Relaxed point defects in Ag2CdSnTeSe3 (Cm)

Each is one defect in a periodic cell, named by the atoms that it adds and removes. Nearby atoms may have rearranged, and its site needn't be the most stable one. Unless it was free, the lattice is the bulk crystal's, which may come from another functional.

Cd in place of one Se atom (Ag12Cd7Se17Sn6Te6, charge -2), loosely relaxed in r2SCAN+rVV10:
48
Lattice="-8.5921 4.2608 6.2677 8.7612 -4.2608 6.221 8.6766 8.5216 -0.0233" pbc="T T T"
Cd 1.977 2.072 0.8
Se 6.399 6.562 1.526
Cd 2.312 0.108 2.589
Sn 1.934 4.221 2.875
Sn 10.593 4.141 3.078
Cd 6.291 4.375 3.08
Sn 6.451 8.579 3.117
Sn 6.622 0.279 3.292
Se 4.237 -0.021 4.45
Te 0.115 0.08 4.57
Te -4.559 4.129 4.641
Se 8.524 4.131 4.588
Te 12.893 4.233 4.605
Se -0.056 4.501 4.633
Te 4.051 4.463 4.743
Te -0.048 8.491 4.678
Se 4.429 8.602 4.688
Te 9.409 -0.355 5.32
Ag -4.068 6.533 5.695
Ag 8.043 -2.678 5.882
Ag 4.309 2.056 5.989
Ag -0.114 2.355 6.131
Ag 8.741 6.311 6.066
Ag 4.361 -1.967 6.152
Ag 12.958 2.038 6.315
Ag 8.724 2.142 6.326
Ag -0.049 10.707 6.322
Ag -0.448 6.368 6.489
Ag 4.134 6.616 6.451
Ag 4.369 10.542 6.488
Se 6.528 6.371 7.532
Se 2.144 2.105 7.586
Se 6.422 2.218 7.636
Se 10.855 6.502 7.639
Se 6.448 -2.136 7.804
Se 10.883 2.309 7.842
Se -2.129 2.433 7.805
Se 1.894 6.355 7.773
Se -2.663 6.524 7.81
Se 2.095 10.408 7.769
Cd 6.42 8.646 8.986
Sn 2.04 0.076 9.131
Sn 6.617 4.341 9.106
Cd 6.602 0.124 9.307
Cd 2.283 4.161 9.252
Cd 11.053 4.443 9.323
Se 8.605 8.201 10.524
Se 4.575 4.497 10.62

Cd in place of one Se atom (Ag12Cd7Se17Sn6Te6, charge -4), relaxed in r2SCAN+rVV10:
48
Lattice="-8.5921 4.2608 6.2677 8.7612 -4.2608 6.221 8.6766 8.5216 -0.0233" pbc="T T T"
Cd 2.074 2.772 0.618
Se 6.292 6.577 1.516
Cd 2.009 0.319 2.013
Sn 2.011 4.434 2.863
Cd 6.345 4.366 3.016
Sn 6.221 8.604 3.155
Sn 6.111 0.038 3.579
Te 0.124 0.179 4.305
Se 3.476 -0.004 4.393
Te -4.316 4.011 4.524
Se 8.677 4.234 4.518
Se 0 4.454 4.547
Te 13.063 4.171 4.556
Te -0.56 8.495 4.644
Se 4.114 8.479 4.64
Te 4.123 4.348 4.731
Te 8.751 -0.325 5.213
Ag 9.054 6.485 5.878
Ag 4.413 -1.897 5.995
Ag 4.308 1.852 6.028
Ag 0.049 2.264 6.11
Ag 12.865 1.893 6.159
Ag 8.808 2.249 6.307
Ag 8.556 -3.028 6.383
Ag -0.018 6.376 6.381
Ag 4.57 10.383 6.401
Ag -0.111 10.626 6.351
Ag 4.385 6.492 6.485
Ag -4.235 5.521 6.8
Se 6.831 6.483 7.35
Se 6.435 2.298 7.51
Se 2.176 10.376 7.619
Se 6.45 -2.169 7.703
Se 10.969 6.544 7.677
Se 2.186 2.241 7.783
Se -2.023 2.456 7.791
Se 10.895 2.5 7.861
Se 2.178 6.252 7.905
Se -2.108 6.302 8.026
Cd 6.593 8.608 8.852
Sn 5.886 4.528 9.033
Cd 6.73 0.221 9.074
Sn 2.189 0.112 9.185
Sn 2.15 8.442 9.286
Cd 10.567 4.584 9.469
Cd 2.339 4.194 9.706
Se 8.752 8.225 10.535
Se 4.212 3.729 11.525

Cd in place of one Se atom (Ag12Cd7Se17Sn6Te6, charge +1, atomic moments summing to 0.6 μB), relaxed in r2SCAN+rVV10:
48
Lattice="-8.5921 4.2608 6.2677 8.7612 -4.2608 6.221 8.6766 8.5216 -0.0233" pbc="T T T"
Se 2.155 2.206 1.326
Se 6.387 6.423 1.434
Cd 1.787 -0.029 2.623
Cd 6.523 4.159 2.87
Sn 6.127 -0.031 2.982
Sn 2.037 4.214 2.957
Sn 6.29 8.473 2.973
Se 8.654 4.186 4.489
Se -0.001 4.301 4.491
Se 4.252 8.464 4.506
Te 8.412 -0.019 4.626
Te 4.269 4.075 4.602
Te 12.95 4.389 4.619
Te 8.543 8.442 4.597
Te -4.472 4.214 4.72
Te -0.144 8.514 4.689
Cd 3.818 0.04 4.868
Ag -0.009 2.241 6.039
Ag 13.048 2.036 6.084
Ag 4.353 6.405 6.112
Ag 8.691 -2.268 6.153
Ag 8.758 2.187 6.202
Ag 8.564 6.172 6.16
Ag 0.172 6.259 6.23
Ag -4.173 6.523 6.201
Ag 4.492 10.443 6.211
Ag -0.006 10.753 6.303
Ag 12.934 6.332 6.54
Ag 4.236 2.235 6.621
Se -2.042 6.246 7.632
Se 2.251 10.497 7.603
Se 6.563 -2.214 7.705
Se 10.914 2.023 7.651
Se -2.057 2.185 7.664
Se 6.57 2.184 7.689
Se 6.456 6.294 7.683
Se 2.269 6.441 7.736
Se 10.674 6.455 7.712
Se 1.978 2.028 7.767
Cd 6.594 8.531 9.143
Cd 6.527 -0.006 9.237
Cd 10.834 4.206 9.184
Sn 6.424 4.252 9.245
Sn 2.074 -0.03 9.317
Cd 2.103 4.263 9.274
Sn 2.126 8.51 9.26
Se 4.344 4.249 10.735
Se 8.691 8.459 10.794

Cd in place of one Se atom (Ag12Cd7Se17Sn6Te6, charge -3, atomic moments summing to 0.7 μB), loosely relaxed in r2SCAN+rVV10:
48
Lattice="-8.5921 4.2608 6.2677 8.7612 -4.2608 6.221 8.6766 8.5216 -0.0233" pbc="T T T"
Cd 1.87 2.659 0.617
Se 6.335 6.525 1.47
Cd 2.228 0.387 2.234
Sn 1.872 4.41 2.845
Cd 6.326 4.365 3.061
Sn 6.375 8.544 3.08
Sn 6.325 0.007 3.255
Se 3.967 -0.019 4.409
Te 0.189 0.122 4.353
Te -4.382 4.005 4.544
Se 8.64 4.233 4.497
Te 13.02 4.148 4.616
Se -0.07 4.436 4.615
Se 4.327 8.437 4.616
Te -0.331 8.507 4.646
Te 4.038 4.311 4.674
Te 8.646 -0.103 5.084
Ag 8.928 6.427 5.934
Ag 8.185 -2.701 5.989
Ag 4.397 -1.982 6.101
Ag 4.342 1.943 6.118
Ag 0.034 2.244 6.09
Ag 12.878 1.856 6.17
Ag 8.754 2.392 6.394
Ag 0.013 6.394 6.374
Ag 4.398 6.439 6.424
Ag 4.433 10.379 6.359
Ag -0.021 10.588 6.401
Ag -4.327 5.631 6.741
Se 6.783 6.421 7.421
Se 6.445 2.339 7.638
Se 2.161 2.194 7.731
Se -2.066 2.293 7.733
Se 10.925 6.551 7.662
Se 2.211 10.481 7.741
Se 6.456 -2.147 7.785
Se 10.902 2.466 7.843
Se 2.193 6.294 7.861
Se -2.147 6.362 7.902
Cd 6.563 8.498 8.972
Cd 6.659 0.231 9.148
Sn 2.137 0.096 9.193
Sn 5.992 4.515 9.249
Sn 2.143 8.451 9.292
Cd 10.801 4.548 9.441
Cd 2.277 4.192 9.56
Se 8.733 8.2 10.618
Se 4.008 3.724 11.503

Cd in place of one Te atom (Ag12Cd7Se18Sn6Te5, charge +2), relaxed in r2SCAN+rVV10:
48
Lattice="-8.5921 4.2608 6.2677 8.7612 -4.2608 6.221 8.6766 8.5216 -0.0233" pbc="T T T"
Se 2.027 2.199 1.451
Se 6.275 6.512 1.452
Cd 2.424 0.013 2.843
Cd 6.352 4.289 2.928
Sn 1.992 4.247 3.031
Sn 6.408 8.515 3.067
Se -0.115 4.092 4.498
Se 8.568 4.427 4.458
Se 4.298 8.531 4.532
Se 4.387 0.033 4.55
Te 8.602 0.01 4.671
Te 12.849 4.222 4.652
Te -4.489 4.279 4.719
Te 4.165 4.275 4.712
Te -0.103 8.533 4.693
Cd 0.115 -0.003 4.862
Ag 4.317 -2.011 6.149
Ag 8.706 2.382 6.098
Ag -0.039 6.165 6.109
Ag 12.892 1.915 6.153
Ag 4.255 6.579 6.241
Ag 4.277 10.505 6.22
Ag 8.581 -2.263 6.268
Ag 4.445 2.023 6.256
Ag -4.331 6.53 6.306
Ag -0.136 10.794 6.305
Ag 8.712 6.069 6.427
Ag 0.032 2.426 6.452
Se 6.41 -2.252 7.707
Se 2.228 2.005 7.667
Se 10.792 2.04 7.689
Se -2.224 2.169 7.706
Se 6.598 2.197 7.677
Se -2.139 6.328 7.699
Se 6.448 6.332 7.674
Se 2.076 6.492 7.682
Se 10.885 6.519 7.678
Se 2.089 10.615 7.694
Cd 6.455 -0.021 9.163
Sn 6.467 4.245 9.229
Sn -2.155 4.27 9.239
Cd 2.219 4.273 9.171
Cd 10.88 4.259 9.18
Sn 2.075 8.542 9.241
Cd 6.527 8.505 9.243
Sn 2.055 0.016 9.318
Se 4.391 4.201 10.731
Se 8.676 8.527 10.797

Cd in place of one Te atom (Ag12Cd7Se18Sn6Te5, charge -2), relaxed in r2SCAN+rVV10:
48
Lattice="-8.5921 4.2608 6.2677 8.7612 -4.2608 6.221 8.6766 8.5216 -0.0233" pbc="T T T"
Se 6.299 6.553 1.432
Se 2.031 2.073 1.621
Cd 6.377 4.404 2.924
Sn 1.997 4.229 3.021
Sn 6.32 8.512 3.24
Cd 1.769 0.034 3.441
Se 4.283 0.023 4.421
Se 8.643 4.273 4.442
Te 12.97 4.146 4.534
Se -0.093 4.151 4.518
Se 3.988 8.521 4.465
Te -0.428 8.539 4.583
Te 8.53 -0.045 4.654
Te 4.191 4.241 4.731
Te -4.458 4.288 4.724
Cd 8.446 8.399 5.208
Ag 4.557 -2.025 5.972
Ag 12.974 1.848 6.106
Ag 0.079 6.277 6.089
Ag 4.522 1.908 6.203
Ag 8.591 2.282 6.197
Ag 4.445 6.597 6.191
Ag 4.125 10.479 6.163
Ag 8.685 -2.3 6.278
Ag -0.033 10.666 6.294
Ag 9.157 5.849 6.401
Ag 0.082 2.474 6.496
Ag -4.334 6.414 6.515
Se 6.904 7.084 6.964
Se -2.275 2.333 7.61
Se 6.479 -2.305 7.708
Se 2.288 2.023 7.696
Se 10.796 2.002 7.665
Se -2.039 6.412 7.732
Se 2.229 6.432 7.652
Se 6.526 2.183 7.794
Se 11.198 6.44 7.758
Se 2.102 10.722 7.844
Sn 6.071 4.587 8.981
Cd 6.476 -0.076 9.114
Cd 6.652 8.62 9.074
Cd 10.585 4.209 9.211
Sn -2.236 4.34 9.23
Sn 2.131 8.529 9.173
Sn 2.117 -0.016 9.28
Cd 2.211 4.259 9.269
Se 8.723 8.48 10.764
Se 4.246 4.004 10.885

Cd in place of one Te atom (Ag12Cd7Se18Sn6Te5, charge +1, atomic moments summing to 0.7 μB), relaxed in r2SCAN+rVV10:
48
Lattice="-8.5921 4.2608 6.2677 8.7612 -4.2608 6.221 8.6766 8.5216 -0.0233" pbc="T T T"
Se 6.265 6.523 1.443
Se 2.02 2.185 1.456
Cd 2.352 0.012 2.92
Cd 6.355 4.316 2.903
Sn 1.978 4.236 3.023
Sn 10.654 4.291 2.968
Sn 6.461 8.51 3.13
Se 4.416 0.03 4.519
Se -0.12 4.088 4.502
Se 8.559 4.442 4.461
Se 4.274 8.544 4.535
Te 12.834 4.22 4.649
Te 8.618 0 4.667
Te -4.486 4.302 4.715
Te 4.164 4.263 4.695
Te -0.105 8.54 4.681
Cd 0.211 -0.017 4.896
Ag 4.33 -1.999 6.132
Ag 8.675 2.38 6.076
Ag -0.04 6.171 6.094
Ag 12.884 1.917 6.169
Ag 4.447 2.008 6.239
Ag 4.242 6.569 6.213
Ag 4.263 10.53 6.209
Ag 8.567 -2.27 6.264
Ag -4.336 6.546 6.322
Ag -0.143 10.793 6.3
Ag 8.717 6.085 6.449
Ag 0.048 2.407 6.456
Se 6.403 -2.263 7.706
Se 2.248 2.013 7.691
Se 10.758 2.028 7.685
Se -2.223 2.163 7.691
Se 6.587 2.201 7.689
Se -2.132 6.33 7.701
Se 6.435 6.338 7.663
Se 2.071 6.495 7.683
Se 10.909 6.497 7.694
Se 2.086 10.628 7.701
Cd 6.454 -0.045 9.145
Cd 10.901 4.237 9.188
Sn -2.136 4.263 9.228
Cd 2.226 4.281 9.172
Sn 6.464 4.257 9.229
Cd 6.519 8.506 9.242
Sn 2.067 0.004 9.311
Se 4.391 4.211 10.728
Se 8.68 8.522 10.787

Cd in place of one Sn atom (Ag12Cd7Se18Sn5Te6, charge -2), loosely relaxed in r2SCAN+rVV10:
48
Lattice="-8.5921 4.2608 6.2677 8.7612 -4.2608 6.221 8.6766 8.5216 -0.0233" pbc="T T T"
Se 2.091 2.17 1.499
Se 6.406 6.474 1.464
Cd 6.434 4.194 2.907
Sn 2.011 4.238 3.019
Sn 10.668 4.254 2.997
Sn 6.329 8.533 3.001
Cd 2.179 -0.032 3.056
Se -0.049 4.257 4.544
Se 8.606 4.27 4.51
Se 4.259 8.524 4.504
Se 4.241 -0.012 4.597
Te 8.53 8.52 4.636
Te 8.526 0.005 4.698
Te -4.505 4.264 4.726
Te 4.21 4.272 4.687
Te 12.871 4.253 4.658
Te -0.135 8.52 4.681
Ag 8.706 -2.234 6.22
Ag 4.322 -1.982 6.242
Ag 4.326 1.974 6.223
Ag 13.019 1.974 6.204
Ag 8.687 2.252 6.207
Ag 8.665 6.261 6.218
Ag 4.342 6.552 6.235
Ag 0.011 2.254 6.263
Ag -0.016 6.252 6.271
Ag -4.33 6.573 6.267
Ag 4.356 10.494 6.251
Ag -0.007 10.791 6.253
Se 6.5 -2.205 7.688
Se 10.851 2.046 7.698
Se -2.17 2.137 7.663
Se 2.169 2.078 7.738
Se 6.503 2.199 7.692
Se 6.498 6.302 7.71
Se -2.186 6.363 7.671
Se 2.17 6.463 7.714
Se 10.814 6.47 7.702
Se 2.155 10.568 7.711
Cd 6.511 -0.005 9.226
Cd -2.284 4.244 9.25
Sn 6.422 4.245 9.248
Cd 10.847 4.256 9.189
Cd 6.518 8.575 9.159
Sn 2.062 0.016 9.271
Cd 2.092 4.274 9.299
Se 4.356 4.27 10.734
Se 8.681 8.521 10.772

Sn in place of one Se atom (Ag12Cd6Se17Sn7Te6, charge -2), relaxed in r2SCAN+rVV10:
48
Lattice="-8.5921 4.2608 6.2677 8.7612 -4.2608 6.221 8.6766 8.5216 -0.0233" pbc="T T T"
Ag -0.043 1.059 0.625
Sn 2.338 2.427 0.824
Se 6.375 6.509 1.543
Cd 1.771 0.165 2.599
Sn 1.958 4.29 2.924
Sn 10.609 4.156 3.014
Cd 6.344 4.262 3.015
Sn 6.212 8.552 3.121
Sn 6.43 0.095 3.398
Se 3.904 0.118 4.284
Se -0.103 4.332 4.534
Se 8.574 4.116 4.57
Te -4.448 4.174 4.626
Te 12.879 4.252 4.601
Te 4.109 4.386 4.719
Te -0.197 8.586 4.705
Se 4.203 8.577 4.689
Te 8.485 8.564 4.68
Te 9.01 -0.563 5.368
Ag 4.257 -1.834 5.962
Ag -3.814 6.506 5.952
Ag 4.311 1.976 6.079
Ag 8.833 6.22 6.082
Ag 8.809 2.047 6.17
Ag -0.018 6.297 6.241
Ag -0.135 10.949 6.193
Ag 12.985 2.024 6.254
Ag -0.051 2.343 6.269
Ag 4.303 6.566 6.407
Ag 4.273 10.582 6.434
Se 6.505 2.182 7.568
Se 6.626 6.348 7.578
Se 6.363 -2.28 7.661
Se 2.171 2.135 7.696
Se 10.901 6.517 7.66
Se 1.998 10.436 7.712
Se 10.872 2.283 7.803
Se -2.211 2.391 7.778
Se 2.106 6.294 7.827
Se -2.099 6.351 7.829
Cd 6.429 8.614 9.009
Cd 6.575 -0.006 9.119
Sn 6.484 4.278 9.1
Sn 2.085 0.061 9.207
Cd 10.844 4.42 9.308
Cd 2.131 4.153 9.47
Se 8.623 8.56 10.587
Se 4.505 4.347 10.7

Sn in place of one Se atom (Ag12Cd6Se17Sn7Te6, charge -1, atomic moments summing to 0.7 μB), relaxed in r2SCAN+rVV10:
48
Lattice="-8.5921 4.2608 6.2677 8.7612 -4.2608 6.221 8.6766 8.5216 -0.0233" pbc="T T T"
Ag -0.067 0.904 0.638
Sn 2.18 2.447 0.802
Se 6.399 6.518 1.534
Cd 1.918 0.151 2.621
Sn 1.988 4.321 2.939
Sn 10.616 4.196 3.025
Cd 6.379 4.316 3.064
Sn 6.276 8.554 3.124
Sn 6.466 0.047 3.306
Se 4.039 0.04 4.335
Te -4.445 4.149 4.604
Se 8.59 4.143 4.589
Te 12.886 4.265 4.603
Se -0.06 4.357 4.553
Te -0.096 0.081 4.672
Te 4.123 4.369 4.729
Te -0.156 8.526 4.685
Se 4.264 8.546 4.688
Te 8.935 -0.507 5.222
Ag -3.951 6.486 5.919
Ag 4.301 -1.885 6.084
Ag 4.322 1.959 6.081
Ag 8.757 6.275 6.094
Ag -0.149 10.871 6.143
Ag 8.798 2.053 6.175
Ag 12.992 2.046 6.263
Ag -0.044 2.36 6.288
Ag -0.195 6.284 6.339
Ag 4.233 6.537 6.426
Ag 4.237 10.564 6.402
Se 6.508 2.199 7.575
Se 6.572 6.353 7.583
Se 6.44 -2.259 7.687
Se 2.19 2.143 7.684
Se -2.227 2.364 7.744
Se 10.866 6.514 7.653
Se 1.992 10.466 7.702
Se 10.873 2.282 7.785
Se 2.02 6.351 7.807
Se -2.298 6.378 7.864
Cd 6.444 8.605 9.035
Cd 6.622 0.029 9.142
Sn 6.51 4.285 9.111
Sn 2.094 0.066 9.181
Cd 10.908 4.419 9.303
Cd 2.178 4.202 9.415
Se 8.65 8.549 10.587
Se 4.518 4.373 10.706

Sn in place of one Te atom (Ag12Cd6Se18Sn7Te5, charge -2), loosely relaxed in r2SCAN+rVV10:
48
Lattice="-8.5921 4.2608 6.2677 8.7612 -4.2608 6.221 8.6766 8.5216 -0.0233" pbc="T T T"
Se 6.41 6.484 1.43
Se 1.952 1.899 1.799
Sn 2.021 4.171 3.016
Cd 6.448 4.333 2.965
Sn 6.21 0.032 3.101
Sn 6.262 8.481 3.124
Cd 1.662 -0.375 3.53
Se 3.986 8.564 4.377
Se 8.724 4.169 4.462
Te 13.031 4.188 4.496
Se -0.057 4.377 4.497
Se 4.15 0.021 4.601
Te 8.464 -0.018 4.708
Te -4.482 4.246 4.715
Te 4.213 4.298 4.718
Te -0.407 8.471 4.671
Sn 8.082 8.775 5.261
Ag 9.437 6.413 5.575
Ag 4.438 -2.072 6.141
Ag 13.085 1.903 6.078
Ag 4.497 2.017 6.245
Ag 4.452 6.695 6.157
Ag 4.317 10.426 6.191
Ag 0.039 10.722 6.196
Ag 8.764 -2.305 6.263
Ag 8.668 2.25 6.305
Ag 0.165 2.608 6.357
Ag 0.026 6.291 6.357
Ag -4.519 6.368 6.536
Se 6.963 6.866 6.905
Se -2.176 2.397 7.648
Se 6.517 -2.281 7.718
Se 10.905 1.951 7.654
Se 2.276 2.076 7.739
Se 2.296 6.352 7.677
Se 10.95 6.404 7.708
Se 6.535 2.229 7.806
Se -2.2 6.336 7.797
Se 2.178 10.595 7.758
Cd 6.642 8.564 8.922
Cd 6.488 -0.036 9.15
Sn 6.137 4.597 9.065
Sn 2.107 -0.023 9.236
Cd 10.514 4.154 9.175
Sn 2.172 8.445 9.163
Cd 2.186 4.231 9.374
Se 8.696 8.513 10.697
Se 4.268 4.01 10.935

Sn in place of one Te atom (Ag12Cd6Se18Sn7Te5, charge -1, atomic moments summing to 0.6 μB), loosely relaxed in r2SCAN+rVV10:
48
Lattice="-8.5921 4.2608 6.2677 8.7612 -4.2608 6.221 8.6766 8.5216 -0.0233" pbc="T T T"
Se 6.368 6.534 1.451
Se 1.962 1.936 1.76
Sn 1.995 4.174 3.043
Cd 6.413 4.363 2.956
Sn 6.265 0.078 3.06
Sn 6.233 8.54 3.126
Cd 1.788 -0.283 3.479
Se 8.701 4.237 4.447
Se 4 8.547 4.426
Te 12.981 4.139 4.537
Se -0.106 4.217 4.518
Se 4.226 0.044 4.59
Te 8.505 -0.038 4.672
Te -4.492 4.307 4.715
Te 4.197 4.303 4.726
Te -0.375 8.481 4.675
Sn 8.164 8.63 5.22
Ag 9.613 6.344 5.629
Ag 4.43 -2.079 6.086
Ag 13.046 1.832 6.108
Ag 8.66 2.258 6.21
Ag 0.034 6.225 6.237
Ag 4.503 6.673 6.199
Ag 4.22 10.493 6.152
Ag -0.007 10.724 6.229
Ag 8.73 -2.297 6.274
Ag 4.486 2.041 6.27
Ag 0.024 2.512 6.462
Ag -4.477 6.415 6.557
Se 6.983 6.897 6.984
Se 2.278 6.367 7.634
Se 6.493 -2.251 7.71
Se 10.852 1.935 7.658
Se 2.234 2.039 7.7
Se -2.298 2.36 7.69
Se 6.564 2.245 7.775
Se -2.144 6.373 7.766
Se 11.028 6.411 7.772
Se 2.135 10.62 7.784
Sn 6.208 4.587 9.045
Cd 6.609 8.569 9.017
Cd 6.452 -0.002 9.133
Sn 2.157 8.44 9.149
Cd 10.55 4.133 9.186
Sn 2.083 -0.007 9.269
Cd 2.221 4.234 9.308
Se 8.681 8.512 10.738
Se 4.315 3.999 10.869

Sn in place of one Ag atom (Ag11Cd6Se18Sn7Te6, charge +3), loosely relaxed in r2SCAN+rVV10:
48
Lattice="-8.5921 4.2608 6.2677 8.7612 -4.2608 6.221 8.6766 8.5216 -0.0233" pbc="T T T"
Se 1.979 2.174 1.432
Se 6.4 6.412 1.434
Cd 2.059 -0.162 3.009
Cd 6.386 4.216 2.966
Sn 6.393 8.377 3.049
Sn 1.94 4.376 3.051
Se 4.238 0.072 4.528
Se 8.573 4.21 4.49
Se 4.31 8.524 4.489
Se -0.106 4.271 4.553
Te 8.534 0.162 4.654
Te -4.454 4.155 4.721
Te 4.145 4.269 4.674
Te 12.81 4.267 4.72
Te -0.107 8.534 4.685
Te 8.554 8.504 4.719
Sn 8.626 -2.17 6.13
Ag 4.329 -1.929 6.195
Ag 13.029 1.963 6.174
Ag 0.007 2.285 6.226
Ag 8.696 6.179 6.204
Ag -0.027 6.271 6.249
Ag -4.379 6.447 6.219
Ag 4.369 6.556 6.238
Ag 4.294 2.039 6.26
Ag 8.699 2.386 6.347
Ag 4.393 10.416 6.283
Ag -0.001 10.726 6.32
Se 6.536 -2.205 7.673
Se 2.126 2.078 7.724
Se 10.884 2.085 7.667
Se -2.124 2.161 7.74
Se 6.464 2.266 7.673
Se -2.219 6.286 7.698
Se 6.533 6.337 7.699
Se 2.154 6.458 7.68
Se 10.847 6.501 7.674
Se 2.195 10.514 7.686
Sn 2.168 0.027 9.237
Cd 6.521 0.146 9.226
Sn -2.369 4.227 9.215
Cd 2.331 4.286 9.182
Cd 10.877 4.293 9.188
Cd 6.371 8.501 9.224
Sn 6.448 4.295 9.265
Sn 2.061 8.483 9.266
Se 4.4 4.223 10.803
Se 8.69 8.494 10.856

Sn in place of one Ag atom (Ag11Cd6Se18Sn7Te6, charge +1), relaxed in r2SCAN+rVV10:
48
Lattice="-8.5921 4.2608 6.2677 8.7612 -4.2608 6.221 8.6766 8.5216 -0.0233" pbc="T T T"
Se 2.197 2.332 1.531
Se 6.444 6.54 1.46
Cd 2.107 0.046 3.018
Sn 6.337 -0.046 3.044
Cd 6.456 4.299 2.965
Sn 10.628 4.253 3.001
Sn 2.026 4.39 3.08
Sn 6.249 8.528 3.093
Se 4.286 0.077 4.558
Se 8.603 4.174 4.553
Te 12.904 4.153 4.564
Se -0.045 4.265 4.568
Se 4.194 8.492 4.588
Te -4.598 4.298 4.745
Te 4.238 4.345 4.694
Te 8.505 8.537 4.679
Te 8.512 -0.28 4.835
Te -0.162 8.629 4.757
Ag 4.413 -2.064 5.994
Ag 4.435 2.088 6.236
Ag 8.687 2.121 6.199
Ag 8.764 6.223 6.165
Ag -0.043 6.306 6.185
Ag 4.28 10.515 6.216
Ag 0.031 11.009 6.243
Ag 13.021 1.977 6.301
Ag 0.041 2.268 6.26
Ag -4.219 6.584 6.265
Ag 4.198 6.546 6.365
Sn 8.618 -2.86 6.452
Se 6.507 6.226 7.539
Se -2.197 2.273 7.634
Se 10.955 6.428 7.551
Se 2.22 2.12 7.654
Se 10.826 2.135 7.706
Se 6.549 2.224 7.741
Se 6.293 -2.105 7.843
Se -2.119 6.29 7.797
Se 2.039 6.409 7.787
Se 2.152 10.608 7.75
Cd 6.356 8.486 8.909
Sn 2.155 -0.015 9.065
Sn 6.44 4.311 9.248
Cd 10.798 4.346 9.216
Cd 2.176 4.211 9.326
Cd 6.482 0.137 9.361
Se 8.636 8.334 10.322
Se 4.391 4.296 10.792

Sn in place of one Ag atom (Ag11Cd6Se18Sn7Te6, charge +2, atomic moments summing to 0.7 μB), loosely relaxed in r2SCAN+rVV10:
48
Lattice="-8.5921 4.2608 6.2677 8.7612 -4.2608 6.221 8.6766 8.5216 -0.0233" pbc="T T T"
Se 6.429 6.458 1.435
Se 2.115 2.234 1.547
Cd 6.407 4.242 2.947
Cd 2.077 -0.094 3.026
Sn 10.643 4.239 2.993
Sn 1.997 4.372 3.089
Sn 6.339 8.438 3.053
Se 4.265 0.065 4.538
Se 8.578 4.212 4.498
Se 4.269 8.517 4.52
Se -0.075 4.273 4.56
Te 8.528 0.112 4.661
Te -4.517 4.193 4.732
Te 12.83 4.227 4.672
Te 4.205 4.292 4.707
Te -0.123 8.524 4.701
Te 8.528 8.51 4.704
Ag 4.341 -1.976 6.134
Sn 8.635 -2.311 6.204
Ag 13.047 1.96 6.203
Ag 0.013 2.279 6.219
Ag 8.698 6.193 6.192
Ag -4.375 6.498 6.206
Ag 4.317 2.038 6.261
Ag 8.697 2.353 6.343
Ag -0.028 6.261 6.261
Ag 4.345 6.564 6.272
Ag 4.377 10.443 6.274
Ag 0.022 10.776 6.283
Se 10.866 6.459 7.628
Se 2.141 2.068 7.703
Se 10.887 2.078 7.681
Se -2.138 2.196 7.715
Se 6.478 2.235 7.701
Se -2.217 6.298 7.697
Se 6.529 6.304 7.671
Se 2.141 6.458 7.697
Se 2.187 10.554 7.707
Se 6.403 -2.167 7.767
Sn 2.145 -0.015 9.181
Sn -2.333 4.247 9.227
Cd 2.269 4.266 9.194
Cd 10.853 4.289 9.191
Cd 6.378 8.5 9.152
Cd 6.504 0.126 9.288
Sn 6.445 4.285 9.262
Se 8.671 8.394 10.648
Se 4.383 4.252 10.778

Sn in place of one Cd atom (Ag12Cd5Se18Sn7Te6, charge +2), loosely relaxed in r2SCAN+rVV10:
48
Lattice="-8.5921 4.2608 6.2677 8.7612 -4.2608 6.221 8.6766 8.5216 -0.0233" pbc="T T T"
Se 6.426 6.464 1.438
Se 2.083 2.148 1.494
Sn 6.28 8.543 2.926
Sn 2.12 -0.001 3
Cd 6.419 4.254 2.954
Sn 10.673 4.217 3.067
Sn 1.988 4.306 3.094
Se 4.258 -0.002 4.498
Se -0.099 4.238 4.542
Se 8.586 4.281 4.519
Se 4.293 8.513 4.534
Te 8.503 0.026 4.696
Te 4.205 4.245 4.702
Te -4.492 4.261 4.698
Te 12.888 4.284 4.682
Te -0.136 8.495 4.71
Te 8.559 8.515 4.65
Ag 8.704 -2.276 6.199
Ag 13.026 1.996 6.205
Ag 8.687 2.313 6.238
Ag 8.673 6.238 6.248
Ag -4.345 6.531 6.226
Ag 4.347 6.523 6.239
Ag 4.326 10.523 6.213
Ag -0.009 10.789 6.22
Ag 4.314 -1.978 6.27
Ag 4.314 1.986 6.262
Ag 0.019 2.272 6.259
Ag 0.004 6.218 6.25
Se 6.521 -2.171 7.661
Se 10.846 2.019 7.675
Se 2.151 2.06 7.724
Se -2.185 2.159 7.689
Se 6.498 2.22 7.68
Se -2.187 6.315 7.692
Se 6.497 6.313 7.699
Se 2.161 6.5 7.7
Se 10.825 6.465 7.695
Se 2.153 10.635 7.732
Cd 6.49 0.032 9.196
Sn -2.196 4.24 9.188
Cd 10.852 4.248 9.2
Cd 2.171 4.276 9.231
Cd 6.529 8.495 9.224
Sn 2.071 -0.001 9.265
Sn 6.42 4.259 9.259
Se 4.351 4.276 10.776
Se 8.698 8.522 10.762
